Relaxed crystal structures

YAlS3 (Ama2), relaxed in r2SCAN:
{"group": "Ama2", "cell": {"a": 3.87, "b": 21.494, "c": 6.364}, "sites": [["Y", "4b", 0.25, 0.1727, 0], ["Al", "4b", 0.25, 0.3787, 0.0673], ["S", "4b", 0.25, 0.0788, 0.702], ["S", "4b", 0.25, 0.2828, 0.228], ["S", "4b", 0.25, 0.3818, 0.7198]]}

YInO3 (Ibca), relaxed in r2SCAN:
{"group": "Ibca", "cell": {"a": 10.38, "b": 10.415, "c": 10.397}, "sites": [["Y", "8d", 0.25, 0.0313, 0], ["Y", "8e", 0, 0.25, 0.0347], ["In", "8b", 0.25, 0.25, 0.25], ["In", "8c", 0.4655, 0, 0.25], ["O", "16f", 0.1093, 0.1513, 0.8771], ["O", "16f", 0.117, 0.1067, 0.1559], ["O", "16f", 0.1569, 0.1232, 0.6139]]}

YAlS3 (Pnma), relaxed in r2SCAN:
{"group": "Pnma", "cell": {"a": 10.78, "b": 4.854, "c": 8.066}, "sites": [["Y", "4c", 0.1502, 0.25, 0.1043], ["Al", "4c", 0.0666, 0.25, 0.5869], ["S", "4c", 0.243, 0.25, 0.4366], ["S", "4c", 0.4192, 0.25, 0.1137], ["S", "4c", 0.4819, 0.25, 0.658]]}
